Relaxed structures from a DFT study of an adlayer of CH on Si-terminated PtSi(011) (axes b < a < c)

They can include metastable forms and reference structures, such as a clean host or a free molecule. Learned potentials proposed many of the starting structures, and made any amorphous part.

A slab (C17H17Pt48Si48), relaxed in rev-vdW-DF2 with the first 48 atoms held:
130
Lattice="13.2958 0 0 -5.9615 11.8844 0 0 0 25" pbc="T T F"
Si 6.135 1.099 6
Si 12.101 1.52 6
Si 1.321 4.07 6
Si 7.286 4.491 6
Si -3.494 7.041 6
Si 2.472 7.462 6
Si 4.988 10.012 6
Si -2.342 10.433 6
Pt 3.877 0.831 6.859
Pt 8.06 2.352 6.859
Pt -0.938 3.802 6.859
Pt 3.245 5.323 6.859
Pt 7.544 6.773 6.859
Pt -1.569 8.294 6.859
Pt 2.729 9.744 6.859
Pt 6.912 11.265 6.859
Pt 10.164 0.376 7.21
Pt 1.167 1.826 7.21
Pt 5.35 3.347 7.21
Pt 9.648 4.797 7.21
Pt 0.535 6.318 7.21
Pt 4.834 7.768 7.21
Pt -4.279 9.289 7.21
Pt 0.019 10.739 7.21
Si 7.906 0.108 8.069
Si 10.422 2.658 8.069
Si 3.091 3.079 8.069
Si 5.607 5.629 8.069
Si -1.723 6.051 8.069
Si 0.793 8.601 8.069
Si 6.758 9.022 8.069
Si -4.021 11.572 8.069
Si 4.608 0.151 9.099
Si 7.124 2.701 9.099
Si -0.206 3.122 9.099
Si 2.31 5.672 9.099
Si 8.275 6.093 9.099
Si -2.505 8.643 9.099
Si 3.461 9.065 9.099
Si 5.977 11.615 9.099
Pt 0.567 0.984 9.958
Pt 4.866 2.433 9.958
Pt 9.049 3.955 9.958
Pt 0.051 5.405 9.958
Pt 4.234 6.926 9.958
Pt 8.533 8.376 9.958
Pt -0.58 9.897 9.958
Pt 3.719 11.347 9.958
Pt 6.941 0.397 10.246
Pt 11.191 1.991 10.209
Pt 2.115 3.353 10.215
Pt -2.722 6.374 10.22
Pt 1.557 7.939 10.243
Pt -3.281 10.927 10.236
Pt 6.353 4.986 10.267
Pt 5.782 9.332 10.265
Si 8.886 1.633 11.004
Si 4.047 4.589 11.001
Si -0.758 7.578 10.97
Si 7.679 10.664 11.036
Si -1.809 4.295 11.076
Si 3.054 1.286 11.211
Si 6.715 7.293 11.228
Si 1.913 10.184 11.292
Si 3.113 6.879 12.147
Si 7.939 3.844 12.156
Si -1.685 9.801 12.168
Pt 10.396 0.547 12.602
Pt 5.554 3.501 12.648
Pt 0.797 6.573 12.606
Pt -4.057 9.509 12.579
Pt 9.818 5.119 12.796
Pt 1.448 2.195 12.918
Pt 4.934 8.087 12.919
Pt 0.208 11.016 12.899
Pt -1.502 3 12.988
Pt -1.987 7.506 12.991
Pt 7.772 1.694 13.129
Pt 2.929 4.668 13.096
Pt 6.963 5.885 13.115
Pt 6.555 10.362 13.095
Si 12.778 0.837 13.17
Pt -2.674 11.839 13.206
Si 0.422 4.377 13.286
Si 8.848 7.353 13.287
Si 4.079 10.292 13.397
Si 5.244 1.367 13.522
Pt 2.042 8.93 13.544
C 10.812 1.707 14.305
C 5.969 4.565 14.411
C 6.722 0.432 14.51
C 0.247 9.633 14.468
C -3.589 10.379 14.453
C 1.219 7.243 14.559
C 0.495 0.97 14.71
Si 2.929 2.763 14.652
C -0.72 4.185 14.712
C 7.747 7.133 14.748
Si -0.454 7.916 14.726
C 3.92 1.264 14.83
Si 9.268 2.543 14.902
C 9.505 4.389 14.947
Si -2.178 5.284 14.881
Si 4.442 5.458 14.875
Si -5.229 11.016 14.902
Si 6.315 8.246 14.964
C 3.099 10.268 14.973
H 11.327 1.177 15.118
C 4.702 7.301 15.096
H -2.963 9.762 15.105
H 6.541 3.994 15.155
H 1.843 6.627 15.204
Si 8.356 0.059 15.253
C -1.959 7.058 15.33
H 6.096 0.582 15.401
H 8.652 4.919 15.376
H 0.499 10.124 15.42
H 0.25 1.635 15.543
C 3.051 4.39 15.498
H 3.849 7.82 15.544
C 6.62 10.002 15.457
H -0.49 3.533 15.565
H 8.033 6.566 15.64
H 4.054 0.774 15.802
H -2.781 7.598 15.815
H 3.436 9.733 15.87
H 5.79 10.56 15.911
H 2.174 4.803 16.011
C 8.848 1.41 16.288
H 9.466 1.348 17.189

A slab (C17H17Pt48Si48), relaxed in rev-vdW-DF2 with the first 48 atoms held:
130
Lattice="13.2958 0 0 -5.9615 11.8844 0 0 0 25" pbc="T T F"
Si 6.135 1.099 6
Si 12.101 1.52 6
Si 1.321 4.07 6
Si 7.286 4.491 6
Si -3.494 7.041 6
Si 2.472 7.462 6
Si 4.988 10.012 6
Si -2.342 10.433 6
Pt 3.877 0.831 6.859
Pt 8.06 2.352 6.859
Pt -0.938 3.802 6.859
Pt 3.245 5.323 6.859
Pt 7.544 6.773 6.859
Pt -1.569 8.294 6.859
Pt 2.729 9.744 6.859
Pt 6.912 11.265 6.859
Pt 10.164 0.376 7.21
Pt 1.167 1.826 7.21
Pt 5.35 3.347 7.21
Pt 9.648 4.797 7.21
Pt 0.535 6.318 7.21
Pt 4.834 7.768 7.21
Pt -4.279 9.289 7.21
Pt 0.019 10.739 7.21
Si 7.906 0.108 8.069
Si 10.422 2.658 8.069
Si 3.091 3.079 8.069
Si 5.607 5.629 8.069
Si -1.723 6.051 8.069
Si 0.793 8.601 8.069
Si 6.758 9.022 8.069
Si -4.021 11.572 8.069
Si 4.608 0.151 9.099
Si 7.124 2.701 9.099
Si -0.206 3.122 9.099
Si 2.31 5.672 9.099
Si 8.275 6.093 9.099
Si -2.505 8.643 9.099
Si 3.461 9.065 9.099
Si 5.977 11.615 9.099
Pt 0.567 0.984 9.958
Pt 4.866 2.433 9.958
Pt 9.049 3.955 9.958
Pt 0.051 5.405 9.958
Pt 4.234 6.926 9.958
Pt 8.533 8.376 9.958
Pt -0.58 9.897 9.958
Pt 3.719 11.347 9.958
Pt 6.938 0.393 10.245
Pt 11.179 2.02 10.236
Pt 2.129 3.358 10.216
Pt -2.722 6.376 10.224
Pt 1.565 7.942 10.235
Pt 5.767 9.312 10.217
Pt -3.282 10.924 10.236
Pt 6.356 4.979 10.268
Si 8.852 1.638 11.01
Si 4.051 4.604 11
Si -0.745 7.575 10.979
Si -1.789 4.332 11.12
Si 7.678 10.54 11.052
Si 3.081 1.287 11.228
Si 6.698 7.279 11.202
Si 1.908 10.186 11.291
Si 12.801 0.92 12.199
Si 7.955 3.882 12.17
Si 3.193 6.938 12.193
Si -1.654 9.821 12.171
Pt 10.381 0.633 12.608
Pt 0.852 6.606 12.622
Pt -4.011 9.57 12.629
Pt 5.566 3.534 12.663
Pt 9.843 5.144 12.818
Pt 5.008 8.237 12.918
Pt 0.229 11.037 12.913
Pt 1.454 2.206 12.988
Pt -1.458 3.009 13.013
Pt -1.948 7.521 13.008
Pt 2.949 4.693 13.097
Pt 6.974 5.926 13.113
Pt 3.359 0.015 13.242
Pt 7.777 1.735 13.159
Pt 6.542 10.617 13.221
Si 0.447 4.408 13.307
Si 8.877 7.381 13.253
Si 4.089 10.389 13.455
Si 5.274 1.426 13.593
Pt 2.083 8.983 13.557
C 0.368 0.601 14.101
C 10.786 1.786 14.306
C 5.989 4.613 14.416
C 6.708 0.455 14.534
C 0.28 9.654 14.481
C -3.384 10.388 14.517
C 1.275 7.279 14.572
H -0.372 1.091 14.739
Si 2.971 2.849 14.684
C -0.709 4.197 14.73
C 7.791 7.164 14.729
Si -0.406 7.932 14.735
C 3.937 1.341 14.897
Si -2.158 5.312 14.911
Si 4.471 5.516 14.891
Si -5.057 10.895 14.896
Si 9.266 2.604 14.953
C 9.515 4.442 14.991
Si 6.348 8.246 14.976
C 3.107 10.341 15.021
H 11.3 1.196 15.081
C 4.741 7.345 15.137
H -2.733 9.761 15.129
H 6.566 4.047 15.161
H 1.907 6.671 15.216
Si 8.349 0.126 15.287
H 6.09 0.546 15.441
H 8.671 4.986 15.416
C -1.909 7.08 15.353
C 6.688 10.007 15.426
H 0.523 10.147 15.434
C 3.098 4.465 15.545
H -0.459 3.551 15.583
H 8.094 6.603 15.62
H 3.898 7.878 15.587
H -2.726 7.629 15.834
H 4.07 0.855 15.871
H 3.454 9.809 15.915
H 5.942 10.579 15.995
H 2.22 4.877 16.057
C 8.812 1.478 16.331
H 9.383 1.43 17.264
